Relaxed surfaces of WRu3Si2 (P21/m)

Miller indices refer to the conventional cell with roughly a = 5.7 Å, b = 3.9 Å, c = 7.3 Å, beta = 90.5°. A slab's termination, or an adsorbate's site, needn't be the most stable one. Unless it was free, the lattice is the bulk crystal's, which may come from another functional.

A (101) slab (18 Ru, 12 Si and 6 W atoms), relaxed in r2SCAN:
36
Lattice="3.781 0 0 0 9.2969 0 0 0 27.3064" pbc="T T F"
Si 0.945 1.421 7.519
Ru 2.836 3.016 7.826
Si 0.945 4.556 8.079
Ru 2.836 6.084 8.121
W 0.945 7.902 8.129
Ru 2.836 0.305 8.448
Ru 0.945 2.424 9.764
Ru 0.945 6.064 10.114
Si 2.836 7.528 10.138
W 2.836 4.126 10.155
Ru 0.945 8.944 10.531
Si 2.836 1.297 10.691
Si 0.945 4.621 12.015
Ru 2.836 6.313 12.25
W 0.945 1.905 12.451
Ru 2.836 9.183 12.622
Si 0.945 7.763 12.833
Ru 2.836 3.666 13.087
Ru 0.945 5.631 14.219
Si 2.836 1.533 14.474
Ru 0.945 0.114 14.684
W 2.836 7.391 14.855
Ru 0.945 2.984 15.056
Si 2.836 4.675 15.291
Si 0.945 7.999 16.615
Ru 2.836 0.353 16.776
Si 0.945 1.769 17.168
Ru 2.836 3.232 17.192
W 0.945 5.17 17.151
Ru 2.836 6.873 17.542
Ru 0.945 8.992 18.858
W 2.836 1.395 19.177
Ru 0.945 3.212 19.185
Si 2.836 4.741 19.228
Ru 0.945 6.281 19.481
Si 2.836 7.875 19.788

A (100) slab (12 Ru, 8 Si and 4 W atoms), relaxed in r2SCAN:
24
Lattice="3.781 0 0 0 7.0465 0 0 0 26.7718" pbc="T T F"
Ru 0.945 1.311 7.743
Si 2.836 2.545 8.268
Ru 0.945 4.006 8.376
Si 0.945 6.286 8.884
Ru 2.836 0.518 9.578
W 2.836 4.716 10.069
W 0.945 2.307 10.359
Ru 0.945 6.562 11.285
Si 2.836 0.789 11.921
Si 0.945 4.393 12.002
Ru 2.836 3.079 12.42
Ru 2.836 5.793 13.302
Ru 0.945 1.207 13.47
Ru 0.945 3.921 14.352
Si 2.836 2.607 14.77
Si 0.945 6.211 14.851
Ru 2.836 0.438 15.487
W 2.836 4.693 16.413
W 0.945 2.284 16.703
Ru 0.945 6.482 17.193
Si 2.836 0.714 17.888
Ru 2.836 2.994 18.396
Si 0.945 4.455 18.504
Ru 2.836 5.689 19.029

A (201) slab (30 Ru, 20 Si and 10 W atoms), relaxed in r2SCAN:
60
Lattice="3.781 0 0 0 15.3211 0 0 0 28.1911" pbc="T T F"
Si 0.945 5.511 7.558
Ru 2.836 7.088 7.79
Ru 0.945 3.051 8.002
Si 2.836 1.581 8.19
Si 0.945 11.805 8.221
Ru 0.945 0.153 8.287
W 0.945 8.93 8.299
Ru 2.836 13.112 9.044
Ru 2.836 10.374 9.054
W 2.836 4.663 9.2
Ru 0.945 6.613 9.682
Si 2.836 7.997 10.056
W 0.945 2.155 10.244
Si 0.945 14.164 10.245
Ru 2.836 0.333 10.276
Ru 0.945 11.852 10.639
Ru 0.945 9.184 10.974
Si 0.945 4.74 11.071
Si 2.836 10.719 11.543
Ru 2.836 6.4 11.835
Ru 2.836 3.652 11.882
W 2.836 13.252 12.027
Ru 0.945 0.01 12.298
Si 2.836 1.394 12.403
Si 0.945 7.537 13.012
Ru 2.836 8.957 13.077
Ru 0.945 5.137 13.414
W 0.945 11.113 13.363
Ru 0.945 2.374 13.745
Si 0.945 13.697 13.924
Si 2.836 4.025 14.267
Ru 2.836 0.027 14.447
W 2.836 6.609 14.828
Ru 2.836 12.585 14.777
Ru 0.945 8.765 15.114
Si 2.836 10.185 15.179
Si 0.945 1.006 15.788
Ru 2.836 2.39 15.893
W 0.945 4.47 16.164
Ru 0.945 14.069 16.309
Ru 0.945 11.322 16.356
Si 0.945 7.003 16.648
Si 2.836 12.982 17.12
Ru 2.836 8.538 17.217
Ru 2.836 5.869 17.552
W 2.836 0.246 17.947
Ru 0.945 2.067 17.916
Si 2.836 3.557 17.946
Si 0.945 9.725 18.136
Ru 2.836 11.109 18.509
W 0.945 13.058 18.991
Ru 0.945 4.61 19.147
Ru 0.945 7.348 19.137
Ru 2.836 2.247 19.904
W 2.836 8.792 19.892
Si 0.945 0.82 20.001
Si 2.836 5.917 19.97
Ru 2.836 14.67 20.19
Ru 0.945 10.634 20.401
Si 2.836 12.211 20.633
